Relaxed surfaces of AlAsZnTe (Pmn21)

Miller indices refer to the conventional cell with roughly a = 4.1 Å, b = 7.2 Å, c = 6.8 Å. A slab's termination, or an adsorbate's site, needn't be the most stable one. Unless it was free, the lattice is the bulk crystal's, which may come from another functional.

A (100) slab (6 Al, 6 As, 6 Te and 6 Zn atoms), relaxed in r2SCAN:
24
Lattice="6.8149 0 0 0 7.2584 0 0 0 24.5746" pbc="T T F"
Te 0.85 4.197 6.807
As 4.325 6.825 7.053
Zn 3.296 4.74 7.5
Al 6.541 6.345 7.758
Zn 0.155 2.864 9.01
Te 4.311 2.964 9.145
Al 3.478 0.415 9.17
As 0.979 0.558 9.232
Te 0.922 4.26 11.183
Zn 3.583 4.398 11.271
As 4.375 6.703 11.262
Al 0.038 6.791 11.289
Al 3.445 0.467 13.286
As 0.968 0.556 13.313
Zn 0.176 2.861 13.304
Te 4.329 2.999 13.391
As 4.387 6.701 15.343
Te 0.903 4.294 15.43
Al 0.071 6.843 15.405
Zn 3.563 4.394 15.564
Al 3.133 0.913 16.817
Zn 6.703 2.518 17.074
As 0.918 0.433 17.522
Te 4.257 3.061 17.767

A (130) slab (10 Al, 10 As, 10 Te and 10 Zn atoms), relaxed in r2SCAN:
40
Lattice="6.8149 0 0 0 14.3488 0 0 0 22.937" pbc="T T F"
Te 4.193 14.022 6.94
As 0.935 9.045 7.068
Te 0.869 2.426 7.155
As 4.397 6.605 7.326
Zn 6.582 0.169 7.646
Al 3.149 8.584 7.803
Zn 3.323 1.908 7.861
Al 6.682 7.101 7.967
Zn 0.189 10.239 9.039
Te 4.344 10.485 9.185
Al 3.488 5.543 9.335
Te 0.908 12.849 9.277
Zn 3.581 13.098 9.34
Al 0.058 3.304 9.532
As 4.384 3.262 9.537
As 1.002 5.575 9.488
Al 3.445 2.031 11.448
Te 0.955 9.31 11.422
As 0.957 2.048 11.478
Zn 0.215 6.762 11.459
Te 4.362 6.819 11.515
Zn 3.622 9.366 11.478
Al 0.038 14.097 11.489
As 4.365 14.08 11.459
As 4.41 10.553 13.449
Al 3.466 12.824 13.405
As 0.976 12.866 13.4
Zn 0.174 3.03 13.597
Al 0.08 10.585 13.602
Te 4.316 3.279 13.66
Te 0.937 5.643 13.752
Zn 3.596 5.89 13.898
Al 3.274 9.028 14.97
Al 6.557 7.545 15.134
Zn 6.73 14.22 15.076
Zn 3.174 1.611 15.291
As 0.989 9.523 15.611
Te 4.277 13.703 15.782
As 4.342 7.083 15.869
Te 0.786 2.106 15.997

A (110) slab (6 Al, 6 As, 6 Te and 6 Zn atoms), relaxed in r2SCAN:
24
Lattice="6.8149 0 0 0 8.3491 0 0 0 22.7578" pbc="T T F"
Te 0.777 7.866 6.916
As 0.87 3.507 7.025
Zn 3.177 7.987 7.727
Al 3.058 3.465 7.844
Zn 0.293 5.564 8.154
Te 4.374 5.702 8.253
Al 0.119 1.639 8.41
As 4.4 1.556 8.505
As 0.978 1.5 10.743
Te 0.943 5.749 10.746
Al 3.458 1.432 10.796
Zn 3.599 5.885 10.848
Zn 0.191 3.483 11.91
Te 4.35 3.619 12.011
Al 0.05 7.936 11.962
As 4.385 7.868 12.015
Al 3.527 7.729 14.348
As 0.992 7.812 14.253
Te 0.966 3.667 14.504
Zn 3.701 3.804 14.604
Al 6.465 5.904 14.914
Zn 6.584 1.381 15.031
As 4.278 5.862 15.733
Te 4.184 1.502 15.842

A (010) slab (4 Al, 4 As, 4 Te and 4 Zn atoms), relaxed in r2SCAN with the first 8 atoms held:
16
Lattice="4.1258 0 0 0 6.8149 0 0 0 26.4809" pbc="T T F"
As 0 4.306 11.017
Al 0 6.782 11.08
Al 2.063 3.375 12.03
As 2.063 0.899 12.092
Zn 2.063 0.114 14.388
Te 2.063 4.288 14.536
Te 0 0.88 15.831
Zn 0 3.521 15.979
Te 2.063 4.052 7.042
Zn 2.063 6.4 7.842
Te 0 0.915 8.586
Zn 0 3.689 8.638
As 0 4.346 18.315
Al 0 0.061 18.393
Al 2.063 3.099 18.79
As 2.063 0.84 19.507

A (120) slab (8 Al, 8 As, 8 Te and 8 Zn atoms), relaxed in r2SCAN with the first 13 atoms held:
32
Lattice="6.8149 0 0 0 10.9898 0 0 0 24.3171" pbc="T T F"
As 4.306 2.743 10.457
Al 6.782 2.784 10.504
Te 0.88 9.021 11.347
Zn 3.521 9.118 11.458
Zn 0.114 6.518 11.626
Te 4.288 6.616 11.737
As 0.899 1.904 12.627
Al 3.375 1.863 12.58
As 4.306 10.634 13.182
Al 6.782 10.676 13.229
Te 0.88 5.923 14.072
Zn 3.521 6.02 14.183
Zn 0.114 3.421 14.351
As 0.847 8.12 7.129
As 4.307 5.691 7.68
Al 3.057 7.721 7.883
Al 6.583 6.304 8.248
Te 0.72 1.324 8.373
Zn 0.222 9.75 8.833
Te 4.306 9.795 8.94
Zn 3.145 1.139 9.108
Al 3.408 4.956 9.832
As 0.921 4.978 9.936
Te 4.251 3.487 14.493
Al 6.384 7.837 15.292
Al 3.446 9.675 15.324
As 0.918 9.841 15.351
As 4.189 7.458 16.006
Zn 3.074 2.221 16.445
Zn 6.585 0.552 16.632
Te 0.689 2.924 16.935
Te 4.161 0.141 17.45

A (120) slab (16 Al, 16 As, 16 Te and 16 Zn atoms), relaxed in r2SCAN:
64
Lattice="6.8149 0 0 0 21.9795 0 0 0 25.8093" pbc="T T F"
As 0.923 19.119 7.076
As 4.389 16.714 7.677
Al 3.125 18.733 7.863
Al 6.672 17.318 8.229
Te 0.869 12.404 8.296
Te 0.784 1.311 8.402
Te 4.2 9.687 8.687
Zn 0.285 20.731 8.783
Te 4.373 20.803 8.937
Zn 3.326 12.072 9.1
Zn 3.179 1.131 9.22
Zn 6.595 10.298 9.275
As 0.882 4.945 9.8
Al 3.483 15.974 9.826
As 0.998 16.016 9.934
Al 0.057 13.791 10.412
As 4.384 13.763 10.444
As 4.406 2.651 10.613
Al 0.126 2.75 10.56
Al 3.076 4.669 10.579
Te 0.916 8.994 11.219
Zn 3.591 9.237 11.216
Te 0.948 20.068 11.303
Zn 3.6 20.151 11.455
Zn 0.2 6.374 11.595
Te 4.345 6.662 11.681
Zn 0.208 17.553 11.652
Te 4.368 17.633 11.743
As 0.984 12.936 12.549
Al 3.468 12.885 12.561
Al 3.449 1.815 12.743
As 0.965 1.89 12.746
As 4.373 10.649 13.063
Al 0.042 10.723 13.066
Al 0.06 21.634 13.249
As 4.392 21.582 13.26
Te 0.938 5.877 14.129
Te 0.961 16.885 14.067
Zn 3.607 6.164 14.214
Zn 3.616 16.966 14.157
Zn 0.193 14.367 14.354
Te 4.355 14.45 14.507
Zn 0.184 3.301 14.594
Te 4.323 3.545 14.59
Al 6.483 7.87 15.23
Al 3.533 9.789 15.25
As 0.999 9.888 15.196
Al 3.464 20.727 15.397
As 0.977 20.756 15.365
As 4.406 18.502 15.875
As 4.289 7.594 16.01
Al 0.076 18.544 15.984
Zn 3.188 2.241 16.534
Zn 6.587 11.408 16.589
Zn 6.734 0.467 16.709
Te 0.965 13.715 16.872
Zn 3.693 13.787 17.026
Te 0.792 2.852 17.122
Te 4.192 11.228 17.407
Te 4.276 0.135 17.513
Al 3.264 17.2 17.581
Al 6.532 15.785 17.946
As 0.981 17.804 18.132
As 4.33 15.399 18.733
